Relaxed structures from a DFT study of Ti(CH3CH(CH3)O)4 adsorbed on Al-terminated Al3Ti(110)

They can include metastable forms and reference structures, such as a clean host or a free molecule. Learned potentials proposed many of the starting structures, and made any amorphous part.

A slab (Al88C12H28O4Ti25), relaxed in rev-vdW-DF2 with the first 64 atoms held:
157
Lattice="13.8447 0 0 -3.1364 13.4847 0 0 0 27.5" pbc="T T F"
Al 2.4 0.843 6
Al 9.322 0.843 6
Al 0.277 2.528 6
Al 7.2 2.528 6
Al 5.077 4.214 6
Al 11.999 4.214 6
Al 2.954 5.9 6
Al 9.877 5.9 6
Al 0.832 7.585 6
Al 7.754 7.585 6
Al -1.291 9.271 6
Al 5.631 9.271 6
Al 3.509 10.956 6
Al 10.431 10.956 6
Al 1.386 12.642 6
Al 8.309 12.642 6
Al 0 0 7.355
Ti 6.922 0 7.355
Al 4.8 1.686 7.355
Ti 11.722 1.686 7.355
Ti 2.677 3.371 7.355
Al 9.599 3.371 7.355
Al 0.554 5.057 7.355
Ti 7.477 5.057 7.355
Ti -1.568 6.742 7.355
Al 5.354 6.742 7.355
Ti 3.232 8.428 7.355
Al 10.154 8.428 7.355
Al 1.109 10.114 7.355
Ti 8.031 10.114 7.355
Ti -1.014 11.799 7.355
Al 5.909 11.799 7.355
Al 2.4 0.843 8.71
Al 9.322 0.843 8.71
Al 0.277 2.528 8.71
Al 7.2 2.528 8.71
Al 5.077 4.214 8.71
Al 11.999 4.214 8.71
Al 2.954 5.9 8.71
Al 9.877 5.9 8.71
Al 0.832 7.585 8.71
Al 7.754 7.585 8.71
Al -1.291 9.271 8.71
Al 5.631 9.271 8.71
Al 3.509 10.956 8.71
Al 10.431 10.956 8.71
Al 1.386 12.642 8.71
Al 8.309 12.642 8.71
Ti 0 0 10.066
Al 6.922 0 10.066
Ti 4.8 1.686 10.066
Al 11.722 1.686 10.066
Al 2.677 3.371 10.066
Ti 9.599 3.371 10.066
Ti 0.554 5.057 10.066
Al 7.477 5.057 10.066
Al -1.568 6.742 10.066
Ti 5.354 6.742 10.066
Al 3.232 8.428 10.066
Ti 10.154 8.428 10.066
Ti 1.109 10.114 10.066
Al 8.031 10.114 10.066
Al -1.014 11.799 10.066
Ti 5.909 11.799 10.066
Al 2.404 0.834 11.416
Al 9.325 0.852 11.411
Al 0.284 2.526 11.371
Al 7.21 2.535 11.419
Al 5.087 4.211 11.415
Al 12.005 4.219 11.418
Al 2.961 5.894 11.37
Al 9.88 5.907 11.428
Al 0.829 7.578 11.428
Al 7.747 7.591 11.37
Al -1.297 9.265 11.419
Al 5.621 9.273 11.415
Al 3.499 10.95 11.419
Al 10.425 10.958 11.371
Al 1.383 12.633 11.411
Al 8.304 12.65 11.416
Ti 6.922 0 12.78
Ti 11.75 1.714 12.787
Ti 2.703 3.348 12.763
Ti 7.497 5.089 12.787
Ti -1.568 6.742 12.821
Ti 3.212 8.395 12.787
Ti 8.006 10.136 12.763
Ti -1.042 11.771 12.787
Al 0 0 12.947
Al 0.586 5.036 12.887
Al 10.123 8.448 12.887
Al 4.817 1.675 12.969
Al 9.663 3.45 13.045
Al 5.354 6.742 12.95
Al 1.046 10.035 13.045
Al 5.892 11.809 12.969
Al 9.323 0.862 14.048
Al 0.341 2.481 13.985
Al 3.008 5.839 13.976
Al 7.701 7.645 13.977
Al 10.368 11.002 13.985
Al 1.386 12.622 14.048
Al 2.426 0.805 14.062
Al 7.222 2.541 14.062
Al 5.117 4.198 14.061
Al 5.592 9.286 14.061
Al 3.486 10.943 14.062
Al 8.283 12.679 14.062
Al 12.115 4.222 14.17
Al 9.852 5.993 14.201
Al 0.858 7.49 14.202
Al -1.406 9.262 14.17
Ti -1.567 6.741 15.586
O 12.484 4.74 15.942
O -1.773 8.742 15.942
O 10.298 6.343 16.002
O 0.412 7.139 16.002
H 7.641 5.836 16.233
H 3.072 7.637 16.232
H 11.198 2.279 16.291
H -0.479 11.199 16.291
H 10.131 3.663 16.644
H 0.584 9.812 16.644
H -0.201 2.39 16.804
H 1.61 5.634 16.752
H 9.095 7.844 16.754
H 10.92 11.096 16.805
C 10.999 3.094 17.005
C 1.294 6.654 17.048
C 9.415 6.824 17.049
C -0.282 10.384 17.005
C 12.221 3.988 17.159
C 8.19 5.929 17.181
C 2.523 7.545 17.181
C -1.507 9.494 17.159
C -0.386 3.187 17.543
H 8.48 4.919 17.509
H 2.237 8.556 17.51
C 11.102 10.298 17.543
H 0.509 3.822 17.593
H 10.206 9.665 17.593
H 12.013 4.732 17.947
H 7.505 6.353 17.932
H 3.208 7.118 17.93
H -1.301 8.749 17.947
H 10.742 2.642 17.976
H -0.024 10.835 17.976
H -0.398 6.047 18.292
H 11.107 7.438 18.291
C 0.55 6.594 18.375
C 10.161 6.888 18.375
H -0.536 2.71 18.524
H 11.253 10.774 18.525
H 10.375 5.873 18.744
H 0.34 7.609 18.745
H 1.167 6.081 19.129
H 9.542 7.397 19.129

A slab (Al88C12H28O4Ti25), relaxed in rev-vdW-DF2 with the first 64 atoms held:
157
Lattice="13.8447 0 0 -3.1364 13.4847 0 0 0 27.5" pbc="T T F"
Al 2.4 0.843 6
Al 9.322 0.843 6
Al 0.277 2.528 6
Al 7.2 2.528 6
Al 5.077 4.214 6
Al 11.999 4.214 6
Al 2.954 5.9 6
Al 9.877 5.9 6
Al 0.832 7.585 6
Al 7.754 7.585 6
Al -1.291 9.271 6
Al 5.631 9.271 6
Al 3.509 10.956 6
Al 10.431 10.956 6
Al 1.386 12.642 6
Al 8.309 12.642 6
Al 0 0 7.355
Ti 6.922 0 7.355
Al 4.8 1.686 7.355
Ti 11.722 1.686 7.355
Ti 2.677 3.371 7.355
Al 9.599 3.371 7.355
Al 0.554 5.057 7.355
Ti 7.477 5.057 7.355
Ti -1.568 6.742 7.355
Al 5.354 6.742 7.355
Ti 3.232 8.428 7.355
Al 10.154 8.428 7.355
Al 1.109 10.114 7.355
Ti 8.031 10.114 7.355
Ti -1.014 11.799 7.355
Al 5.909 11.799 7.355
Al 2.4 0.843 8.71
Al 9.322 0.843 8.71
Al 0.277 2.528 8.71
Al 7.2 2.528 8.71
Al 5.077 4.214 8.71
Al 11.999 4.214 8.71
Al 2.954 5.9 8.71
Al 9.877 5.9 8.71
Al 0.832 7.585 8.71
Al 7.754 7.585 8.71
Al -1.291 9.271 8.71
Al 5.631 9.271 8.71
Al 3.509 10.956 8.71
Al 10.431 10.956 8.71
Al 1.386 12.642 8.71
Al 8.309 12.642 8.71
Ti 0 0 10.066
Al 6.922 0 10.066
Ti 4.8 1.686 10.066
Al 11.722 1.686 10.066
Al 2.677 3.371 10.066
Ti 9.599 3.371 10.066
Ti 0.554 5.057 10.066
Al 7.477 5.057 10.066
Al -1.568 6.742 10.066
Ti 5.354 6.742 10.066
Al 3.232 8.428 10.066
Ti 10.154 8.428 10.066
Ti 1.109 10.114 10.066
Al 8.031 10.114 10.066
Al -1.014 11.799 10.066
Ti 5.909 11.799 10.066
Al 2.394 0.85 11.366
Al 9.32 0.834 11.438
Al 0.268 2.532 11.417
Al 7.194 2.521 11.418
Al 5.071 4.216 11.372
Al 11.989 4.208 11.42
Al 2.95 5.908 11.416
Al 9.874 5.89 11.411
Al 0.835 7.594 11.411
Al 7.758 7.577 11.416
Al -1.281 9.277 11.418
Al 5.638 9.268 11.376
Al 3.514 10.961 11.422
Al 10.44 10.955 11.412
Al 1.389 12.649 11.425
Al 8.312 12.639 11.356
Ti 11.701 1.654 12.795
Ti 2.653 3.395 12.763
Ti 7.449 5.027 12.787
Ti -1.568 6.743 12.779
Ti 3.259 8.455 12.788
Ti 8.058 10.094 12.759
Ti -0.994 11.833 12.784
Ti 3.784 13.48 12.824
Al 0.008 0.008 12.948
Al 4.77 1.707 12.885
Al 5.356 6.743 12.947
Al 5.94 11.778 12.892
Al 0.538 5.068 12.969
Al 10.171 8.419 12.968
Al 1.171 10.192 13.04
Al 9.533 3.289 13.052
Al 2.345 0.91 13.969
Al 5.016 4.26 13.986
Al 9.877 5.882 14.045
Al 0.833 7.606 14.049
Al 5.695 9.224 13.992
Al 8.375 12.6 13.951
Al 0.236 2.546 14.065
Al 11.975 4.203 14.064
Al 2.931 5.939 14.063
Al 7.78 7.552 14.061
Al -1.268 9.286 14.062
Al 10.471 10.942 14.054
Al 9.364 0.735 14.232
Al 7.088 2.511 14.167
Al 3.615 10.951 14.185
Al 1.346 12.739 14.197
Ti 3.76 13.478 15.58
O 6.72 2.005 15.943
O 8.863 0.291 15.997
O 3.937 11.472 15.964
O 1.778 13.113 15.999
H 7.827 4.567 16.24
H -0.908 12.74 16.232
H 2.444 9.13 16.344
H 6.907 11.448 16.362
H 9.024 3.271 16.476
H 8.283 12.576 16.538
H 1.483 10.611 16.59
H 3.789 1.193 16.734
C 8.143 3.758 16.917
H 5.466 4.272 16.852
H 4.901 9.091 16.871
C 4.053 0.161 17.039
C 2.281 9.989 17.015
C 7.347 12.223 17.005
H 10.975 1.503 17.115
C 7.002 2.775 17.144
C 3.573 10.775 17.19
C -0.359 12.822 17.181
C 6.391 13.387 17.227
H -0.131 11.804 17.532
C 5.744 3.507 17.595
C 4.706 9.86 17.637
H 4.893 2.827 17.719
C 10.258 1.088 17.842
H 5.634 10.413 17.821
H 7.303 2.047 17.922
H 8.442 4.212 17.876
H 5.586 13.057 17.915
H -1.022 13.302 17.918
H 1.943 9.6 17.989
H 3.427 11.558 17.956
H 7.623 11.769 17.97
H 9.571 1.883 18.152
H 5.785 0.665 18.278
C 4.797 0.192 18.369
H 5.929 4.017 18.553
H 4.418 9.346 18.566
H 10.822 0.756 18.727
H 1.795 12.656 18.757
H 4.219 0.762 19.111

A slab (Al88C12H28O4Ti25), relaxed in rev-vdW-DF2 with the first 64 atoms held:
157
Lattice="13.8447 0 0 -3.1364 13.4847 0 0 0 27.5" pbc="T T F"
Al 2.4 0.843 6
Al 9.322 0.843 6
Al 0.277 2.528 6
Al 7.2 2.528 6
Al 5.077 4.214 6
Al 11.999 4.214 6
Al 2.954 5.9 6
Al 9.877 5.9 6
Al 0.832 7.585 6
Al 7.754 7.585 6
Al -1.291 9.271 6
Al 5.631 9.271 6
Al 3.509 10.956 6
Al 10.431 10.956 6
Al 1.386 12.642 6
Al 8.309 12.642 6
Al 0 0 7.355
Ti 6.922 0 7.355
Al 4.8 1.686 7.355
Ti 11.722 1.686 7.355
Ti 2.677 3.371 7.355
Al 9.599 3.371 7.355
Al 0.554 5.057 7.355
Ti 7.477 5.057 7.355
Ti -1.568 6.742 7.355
Al 5.354 6.742 7.355
Ti 3.232 8.428 7.355
Al 10.154 8.428 7.355
Al 1.109 10.114 7.355
Ti 8.031 10.114 7.355
Ti -1.014 11.799 7.355
Al 5.909 11.799 7.355
Al 2.4 0.843 8.71
Al 9.322 0.843 8.71
Al 0.277 2.528 8.71
Al 7.2 2.528 8.71
Al 5.077 4.214 8.71
Al 11.999 4.214 8.71
Al 2.954 5.9 8.71
Al 9.877 5.9 8.71
Al 0.832 7.585 8.71
Al 7.754 7.585 8.71
Al -1.291 9.271 8.71
Al 5.631 9.271 8.71
Al 3.509 10.956 8.71
Al 10.431 10.956 8.71
Al 1.386 12.642 8.71
Al 8.309 12.642 8.71
Ti 0 0 10.066
Al 6.922 0 10.066
Ti 4.8 1.686 10.066
Al 11.722 1.686 10.066
Al 2.677 3.371 10.066
Ti 9.599 3.371 10.066
Ti 0.554 5.057 10.066
Al 7.477 5.057 10.066
Al -1.568 6.742 10.066
Ti 5.354 6.742 10.066
Al 3.232 8.428 10.066
Ti 10.154 8.428 10.066
Ti 1.109 10.114 10.066
Al 8.031 10.114 10.066
Al -1.014 11.799 10.066
Ti 5.909 11.799 10.066
Al 2.403 0.833 11.415
Al 9.325 0.854 11.417
Al 0.284 2.525 11.373
Al 7.209 2.534 11.417
Al 5.086 4.211 11.414
Al 12.002 4.22 11.423
Al 2.958 5.895 11.356
Al 9.879 5.909 11.43
Al 0.829 7.576 11.43
Al 7.75 7.59 11.356
Al -1.294 9.265 11.423
Al 5.622 9.273 11.414
Al 3.499 10.951 11.417
Al 10.424 10.96 11.373
Al 1.382 12.631 11.417
Al 8.305 12.651 11.415
Ti 6.922 0 12.781
Ti 11.748 1.716 12.789
Ti 2.704 3.35 12.756
Ti 7.496 5.091 12.788
Ti -1.569 6.743 12.826
Ti 3.211 8.395 12.789
Ti 8.003 10.136 12.756
Ti -1.041 11.769 12.79
Al 0.584 5.033 12.886
Al 5.354 6.743 12.943
Al 10.123 8.452 12.886
Al 0 0 12.954
Al 4.815 1.673 12.968
Al 5.892 11.812 12.968
Al 9.663 3.456 13.062
Al 1.044 10.03 13.062
Al 0.345 2.492 13.987
Al 3.019 5.848 13.951
Al 7.688 7.637 13.951
Al 10.362 10.994 13.987
Al 2.425 0.812 14.06
Al 9.326 0.866 14.058
Al 7.22 2.54 14.06
Al 5.117 4.197 14.057
Al 5.589 9.289 14.057
Al 3.486 10.946 14.06
Al 1.38 12.62 14.058
Al 8.282 12.674 14.06
Al 12.106 4.229 14.184
Al 9.836 6.014 14.204
Al 0.87 7.472 14.205
Al -1.4 9.257 14.184
Ti 12.275 6.743 15.589
O 12.396 4.72 15.99
O 10.291 6.478 15.971
O 0.414 7.008 15.971
O -1.691 8.765 15.99
H 11.894 2.027 16.209
H -1.189 11.458 16.21
H 2.594 5.206 16.437
H 8.11 8.278 16.44
H 7.684 5.784 16.504
H 3.021 7.7 16.503
H 0.971 4.584 16.804
H 9.733 8.9 16.807
H 10.717 4.068 17.001
H -0.012 9.416 17.001
C 12.233 2.547 17.116
C 11.814 4.011 17.118
C 1.74 5.295 17.13
C 8.964 8.188 17.133
C -1.11 9.474 17.119
C -1.528 10.937 17.117
H -0.514 2.454 17.179
C 1.198 6.719 17.164
C 9.508 6.765 17.164
H 11.22 11.031 17.182
C 8.398 5.737 17.342
C 2.309 7.745 17.341
H 8.791 4.712 17.393
H 1.916 8.771 17.396
H 11.791 2.038 17.987
H 10.208 6.68 18.014
H 0.499 6.803 18.014
H -1.084 11.445 17.988
H 2.1 5.008 18.131
H 8.605 8.474 18.134
H 7.851 5.944 18.275
H 2.858 7.536 18.273
C 12.216 4.682 18.424
H 11.973 5.754 18.422
H -1.27 7.729 18.42
C -1.511 8.801 18.424
H -0.55 4.568 18.607
H 11.256 8.917 18.609
H 11.675 4.221 19.265
H -0.967 9.259 19.264

A slab (Al88C12H28O4Ti25), relaxed in rev-vdW-DF2 with the first 64 atoms held:
157
Lattice="13.8447 0 0 -3.1364 13.4847 0 0 0 27.5" pbc="T T F"
Al 2.4 0.843 6
Al 9.322 0.843 6
Al 0.277 2.528 6
Al 7.2 2.528 6
Al 5.077 4.214 6
Al 11.999 4.214 6
Al 2.954 5.9 6
Al 9.877 5.9 6
Al 0.832 7.585 6
Al 7.754 7.585 6
Al -1.291 9.271 6
Al 5.631 9.271 6
Al 3.509 10.956 6
Al 10.431 10.956 6
Al 1.386 12.642 6
Al 8.309 12.642 6
Al 0 0 7.355
Ti 6.922 0 7.355
Al 4.8 1.686 7.355
Ti 11.722 1.686 7.355
Ti 2.677 3.371 7.355
Al 9.599 3.371 7.355
Al 0.554 5.057 7.355
Ti 7.477 5.057 7.355
Ti -1.568 6.742 7.355
Al 5.354 6.742 7.355
Ti 3.232 8.428 7.355
Al 10.154 8.428 7.355
Al 1.109 10.114 7.355
Ti 8.031 10.114 7.355
Ti -1.014 11.799 7.355
Al 5.909 11.799 7.355
Al 2.4 0.843 8.71
Al 9.322 0.843 8.71
Al 0.277 2.528 8.71
Al 7.2 2.528 8.71
Al 5.077 4.214 8.71
Al 11.999 4.214 8.71
Al 2.954 5.9 8.71
Al 9.877 5.9 8.71
Al 0.832 7.585 8.71
Al 7.754 7.585 8.71
Al -1.291 9.271 8.71
Al 5.631 9.271 8.71
Al 3.509 10.956 8.71
Al 10.431 10.956 8.71
Al 1.386 12.642 8.71
Al 8.309 12.642 8.71
Ti 0 0 10.066
Al 6.922 0 10.066
Ti 4.8 1.686 10.066
Al 11.722 1.686 10.066
Al 2.677 3.371 10.066
Ti 9.599 3.371 10.066
Ti 0.554 5.057 10.066
Al 7.477 5.057 10.066
Al -1.568 6.742 10.066
Ti 5.354 6.742 10.066
Al 3.232 8.428 10.066
Ti 10.154 8.428 10.066
Ti 1.109 10.114 10.066
Al 8.031 10.114 10.066
Al -1.014 11.799 10.066
Ti 5.909 11.799 10.066
Al 5.083 4.212 11.35
Al 9.319 0.832 11.418
Al 2.395 0.851 11.414
Al 0.28 2.538 11.416
Al 7.205 2.52 11.412
Al 12.009 4.22 11.418
Al 2.963 5.904 11.429
Al 9.886 5.898 11.414
Al 0.837 7.59 11.421
Al 7.759 7.581 11.386
Al -1.296 9.277 11.371
Al 5.627 9.265 11.428
Al 3.501 10.951 11.431
Al 10.421 10.958 11.417
Al 1.38 12.644 11.359
Al 8.3 12.637 11.411
Ti 11.722 1.687 12.78
Ti 2.704 3.397 12.786
Ti 7.503 5.037 12.758
Ti -1.546 6.776 12.789
Ti 3.232 8.426 12.826
Ti 8.009 10.081 12.791
Ti -1.041 11.821 12.756
Ti 3.757 13.457 12.79
Al 4.798 1.683 12.945
Al 5.387 6.723 12.894
Al 10.152 8.426 12.949
Al 1.078 10.137 12.884
Al 13.83 0.014 12.967
Al 9.615 3.36 12.969
Al 5.841 11.714 13.048
Al 0.617 5.135 13.055
Al 5.138 4.163 13.94
Al 7.811 7.538 14.012
Al -1.347 9.33 13.983
Al 8.288 12.638 14.046
Al 1.32 12.694 13.957
Al 9.315 0.818 14.061
Al 2.373 0.88 14.058
Al 7.225 2.493 14.053
Al 0.282 2.552 14.06
Al 12.019 4.226 14.061
Al 9.912 5.884 14.06
Al 10.39 10.973 14.062
Al 3.062 5.877 14.199
Al 0.813 7.691 14.178
Al 5.647 9.164 14.205
Al 3.386 10.97 14.208
Ti 3.223 8.417 15.581
O 3.387 6.413 15.971
O 1.225 8.108 15.977
O 5.196 8.755 16.001
O 3.026 10.411 15.965
H -1.335 7.155 16.285
H 6.062 11.295 16.274
H 5.376 4.319 16.42
H 7.5 10.258 16.42
H 5.916 6.017 16.505
H 0.815 12.155 16.47
H 2.94 3.812 16.588
H 3.19 13.063 16.575
H 0.532 10.427 16.774
C 6.573 10.569 16.925
C 5.303 5.254 17.001
H 0.896 6.337 16.977
C 3.852 5.696 17.148
C 0.665 7.407 17.118
C 1.067 11.314 17.137
C -0.847 7.576 17.176
C 5.694 9.364 17.227
C 2.571 11.073 17.177
H -1.12 8.641 17.254
C 2.951 4.503 17.447
C 3.347 12.362 17.41
H 7.289 7.918 17.474
H 4.425 12.178 17.505
H 1.917 4.801 17.663
H 4.809 9.7 17.799
H 6.843 11.078 17.864
H 5.734 5.042 17.993
H 3.79 6.415 17.984
H 2.79 10.372 18.005
H -1.24 7.051 18.06
C 6.447 8.331 18.053
H 0.702 11.572 18.144
H 3.341 3.958 18.321
H 2.416 7.895 18.335
H 2.994 12.842 18.335
H 5.796 7.505 18.363
C 1.317 7.901 18.405
H 0.989 8.923 18.64
H 6.852 8.807 18.959
H 1.033 7.249 19.245
